Relaxed surfaces of AcBa4In2SnO10 (P4/mmm)

Miller indices refer to the conventional cell with roughly a = 4.2 Å, c = 17.1 Å. A slab's termination, or an adsorbate's site, needn't be the most stable one. Unless it was free, the lattice is the bulk crystal's, which may come from another functional.

A (001) slab with Ba2SnO4 beyond the crystal's formula (AcBa6In2O14Sn2), relaxed in r2SCAN:
25
Lattice="4.2398 0 0 0 4.2398 0 0 0 36.9939" pbc="T T F"
O 2.12 2.12 7.94
Ba 0 0 8.046
O 2.12 0 9.966
O 0 2.12 9.966
Sn 2.12 2.12 9.958
Ba 0 0 11.836
O 2.12 2.12 12.036
O 0 0 14.414
Ba 2.12 2.12 14.601
In 0 0 16.512
O 2.12 0 16.872
O 0 2.12 16.872
Ac 2.12 2.12 18.497
O 2.12 0 20.122
O 0 2.12 20.122
In 0 0 20.482
Ba 2.12 2.12 22.393
O 0 0 22.58
O 2.12 2.12 24.958
Ba 0 0 25.158
O 2.12 0 27.028
O 0 2.12 27.028
Sn 2.12 2.12 27.035
Ba 0 0 28.948
O 2.12 2.12 29.054

A (001) slab with Sn2 beyond the crystal's formula (Ac2Ba8In4O20Sn4), relaxed in r2SCAN:
38
Lattice="5.9959 0 0 0 5.9959 0 0 0 32.8483" pbc="T T F"
Sn 2.866 0 7.862
Sn 0.132 2.998 7.862
O 1.499 1.499 8.221
O 1.499 4.497 8.221
Ba 5.954 0 9.825
Ba 3.04 2.998 9.825
O 3.268 0 9.97
O 5.726 2.998 9.97
O 0.17 0 12.353
O 2.828 2.998 12.353
Ba 2.974 0 12.561
Ba 0.024 2.998 12.561
In 0.012 0 14.459
In 2.986 2.998 14.459
O 4.497 1.499 14.713
O 4.497 4.497 14.713
O 1.499 1.499 14.844
O 1.499 4.497 14.844
Ac 2.998 0 16.424
Ac 0 2.998 16.424
O 4.497 1.499 18.004
O 4.497 4.497 18.004
O 1.499 1.499 18.135
O 1.499 4.497 18.135
In 5.984 0 18.389
In 3.01 2.998 18.389
Ba 3.022 0 20.287
Ba 5.972 2.998 20.287
O 5.826 0 20.495
O 3.168 2.998 20.495
O 2.728 0 22.878
O 0.27 2.998 22.878
Ba 0.042 0 23.023
Ba 2.956 2.998 23.023
O 4.497 1.499 24.627
O 4.497 4.497 24.627
Sn 3.13 0 24.986
Sn 5.864 2.998 24.986

A (001) slab with Ac2Ba2In4O10 beyond the crystal's formula (Ac4Ba10In8O30Sn2), relaxed in r2SCAN:
54
Lattice="4.2398 0 0 0 8.4795 0 0 0 40.9853" pbc="T T F"
O 0 0.613 7.781
Ba 2.12 1.851 7.916
In 0 4.483 9.311
In 0 8.381 9.688
O 2.12 8.46 10.268
O 0 6.407 10.444
O 2.12 4.212 10.466
O 0 1.871 10.601
Ac 2.12 6.307 11.743
Ac 2.12 2.131 11.781
O 2.12 4.242 13.628
O 0 6.349 13.555
O 2.12 8.462 13.572
O 0 2.123 13.763
In 0 4.249 14.007
In 0 8.463 13.974
Ba 2.12 2.115 15.787
Ba 2.12 6.36 15.815
O 0 8.412 16.049
O 0 4.307 16.076
O 2.12 2.116 18.429
O 2.12 6.363 18.437
Ba 0 4.242 18.616
Ba 0 8.477 18.609
O 2.12 0.001 20.493
O 0 2.12 20.493
Sn 2.12 2.12 20.493
O 2.12 4.239 20.493
O 0 6.36 20.493
Sn 2.12 6.36 20.493
Ba 0 4.243 22.377
Ba 0 8.477 22.369
O 2.12 6.356 22.549
O 2.12 2.124 22.556
O 0 4.308 24.937
O 0 8.412 24.909
Ba 2.12 2.125 25.198
Ba 2.12 6.359 25.17
In 0 4.257 27.012
In 0 8.47 26.978
O 0 2.117 27.222
O 2.12 4.257 27.413
O 0 6.371 27.43
O 2.12 8.477 27.358
Ac 2.12 2.108 29.204
Ac 2.12 6.413 29.242
O 0 2.369 30.384
O 2.12 0.028 30.519
O 0 6.313 30.541
O 2.12 4.259 30.717
In 0 4.338 31.297
In 0 8.236 31.674
Ba 2.12 2.389 33.07
O 0 3.627 33.204
